Relaxed structures: Gd3Si5 on Ga2AsSb(001)

The contact is strained to fit the semiconductor's face, in one or more orientations, and the learned potential PET-MAD chose the terminations. DFT then relaxed each cell, with the semiconductor's middle held.

A periodic cell with two interfaces (As24Ga48Gd36Sb24Si52), relaxed in r2SCAN:
184
Lattice="8.3514 0 0 0 12.5271 0 4 -4.5339 40.2518" pbc="T T T"
Ga 2.088 2.088 0
Ga 6.264 2.088 0
Ga 2.088 6.264 0
Ga 6.264 6.264 0
Ga 2.088 10.439 0
Ga 6.264 10.439 0
Sb 4.176 2.088 1.579
Sb 8.351 2.088 1.579
Sb 4.176 6.264 1.579
Sb 8.351 6.264 1.579
Sb 4.176 10.439 1.579
Sb 8.351 10.439 1.579
Ga 4.176 0 3.158
Ga 8.351 0 3.158
Ga 4.176 4.176 3.158
Ga 8.351 4.176 3.158
Ga 4.176 8.351 3.158
Ga 8.351 8.351 3.158
As 2.088 0 4.531
As 6.264 0 4.531
As 2.088 4.176 4.531
As 6.264 4.176 4.531
As 2.088 8.351 4.531
As 6.264 8.351 4.531
Ga 2.133 2.107 5.931
Ga 6.25 2.105 5.915
Ga 2.097 6.253 5.912
Ga 6.275 6.252 5.929
Ga 2.048 10.442 5.902
Ga 6.234 10.441 5.887
Sb 8.368 2.242 7.473
Sb 4.185 6.12 7.515
Sb 8.385 6.051 7.523
Sb 8.293 10.409 7.478
Sb 4.138 10.517 7.455
Sb 4.215 2.381 7.554
Ga 8.111 0.149 8.91
Ga 4.198 0.228 8.929
Ga 4.081 8.266 8.905
Ga 8.208 8.157 8.966
Ga 8.664 4.092 9.394
Ga 4.643 4.313 9.517
As 1.924 0.218 10.428
As 6.152 0.06 10.479
As 1.968 8.166 10.513
As 6.088 8.256 10.508
As 2.44 3.907 10.768
Gd 3.948 10.428 10.819
Gd 8.242 10.39 10.821
As 6.787 4.709 10.952
Gd 4.051 1.187 12.544
Si 1.89 -0.975 12.568
Gd 8 1.196 12.556
Si 5.841 3.358 12.641
Gd 4.155 7.191 12.562
Gd 7.985 7.196 12.553
Si 6.079 9.721 12.611
Si 1.857 5.287 12.657
Si 1.909 9.109 12.778
Si 1.881 2.917 13.084
Si 6.066 -0.06 14.423
Si 1.885 0.488 14.477
Si 6.062 6.184 14.509
Si 1.925 6.998 14.481
Gd 3.906 10.508 14.515
Gd 8.233 10.508 14.52
Gd 3.903 4.279 14.607
Gd 8.221 4.292 14.566
Si 6.118 2.322 14.746
Si 6.064 8.527 14.669
Si 1.893 9.204 16.147
Si 1.881 3.001 16.204
Si 1.898 -0.97 16.418
Si 1.887 5.35 16.434
Si 6.078 -1.355 16.488
Gd 4.043 1.041 16.52
Gd 8.106 1.039 16.529
Si 6.07 4.858 16.54
Gd 4.06 7.307 16.547
Gd 8.08 7.302 16.537
Si 6.071 2.324 18.262
Si 6.076 8.571 18.277
Si 1.896 2.229 18.443
Si 1.899 8.48 18.397
Gd 3.959 -2.013 18.518
Gd 8.194 -2.01 18.524
Si 6.073 0.004 18.486
Gd 3.942 4.247 18.549
Si 6.071 6.25 18.505
Si 1.899 -0.023 18.551
Gd 8.192 4.251 18.554
Si 1.893 6.228 18.601
Gd 3.985 1.154 20.369
Gd 8.161 1.154 20.367
Gd 3.998 7.412 20.353
Gd 8.145 7.414 20.369
Si 6.067 3.16 20.486
Si 6.072 9.444 20.465
Si 10.249 9.448 20.525
Si 10.249 3.206 20.562
Si 6.07 -0.791 20.751
Si 10.247 -0.778 20.821
Si 6.072 5.447 20.756
Si 10.259 5.512 20.893
Gd 3.981 -2.145 22.407
Gd 8.16 -2.132 22.402
Si 6.064 8.049 22.421
Si 10.258 7.98 22.421
Si 6.078 1.753 22.456
Si 10.251 1.805 22.486
Gd 3.993 4.125 22.467
Gd 8.152 4.115 22.463
Si 6.061 -0.785 23.993
Si 10.254 -0.784 24.189
Si 10.229 5.428 24.181
Si 6.089 5.462 24.157
Si 6.063 9.435 24.335
Si 10.243 9.445 24.302
Si 6.075 3.184 24.374
Gd 8.16 1.143 24.548
Gd 3.991 1.152 24.55
Si 10.247 3.129 24.508
Gd 3.975 7.398 24.538
Gd 8.166 7.406 24.482
Gd 8.156 -1.996 26.085
Gd 3.967 -1.94 26.114
Gd 4.027 4.281 26.215
Gd 8.136 4.277 26.241
Si 6.08 -0.115 26.281
Si 6.082 6.297 26.447
Si 10.217 -0.06 26.513
Si 6.09 2.139 26.506
Si 10.273 6.262 26.458
Si 10.34 8.561 26.504
Ga 5.94 8.624 26.637
Ga 10.284 2.274 26.918
Gd 8.161 7.601 28.11
Ga 10.272 -2.034 28.359
Ga 10.2 4.794 28.528
Ga 6.096 5.298 28.738
Ga 6.138 2.844 28.857
Gd 6.087 -0.161 29.103
Sb 4.139 -2.413 29.762
Sb 3.739 1.845 29.815
Sb 8.514 1.796 29.833
Sb 8.107 -2.371 29.891
Sb 3.863 5.869 29.993
Sb 8.267 5.704 30.319
Ga 3.942 -0.308 31.474
Ga 3.971 8.064 31.466
Ga 8.219 -0.233 31.585
Ga 3.969 3.778 31.606
Ga 8.195 8.044 31.608
Ga 8.19 3.542 31.789
As 6.064 -0.36 32.904
As 6.056 8.025 32.914
As 10.29 8.043 32.943
As 10.284 -0.341 32.956
As 6.048 3.775 33.005
As 10.292 3.801 33.063
Ga 6.083 -2.438 34.32
Ga 10.269 -2.428 34.345
Ga 6.077 1.697 34.349
Ga 6.088 5.914 34.321
Ga 10.265 5.936 34.344
Ga 10.274 1.717 34.376
Sb 4 -2.446 35.925
Sb 8.176 -2.446 35.925
Sb 4 1.73 35.925
Sb 8.176 1.73 35.925
Sb 4 5.905 35.925
Sb 8.176 5.905 35.925
Ga 4 -0.358 37.504
Ga 8.176 -0.358 37.504
Ga 4 3.818 37.504
Ga 8.176 3.818 37.504
Ga 4 7.993 37.504
Ga 8.176 7.993 37.504
As 6.088 -0.358 38.878
As 10.264 -0.358 38.878
As 6.088 3.817 38.878
As 10.264 3.817 38.878
As 6.088 7.993 38.878
As 10.264 7.993 38.878
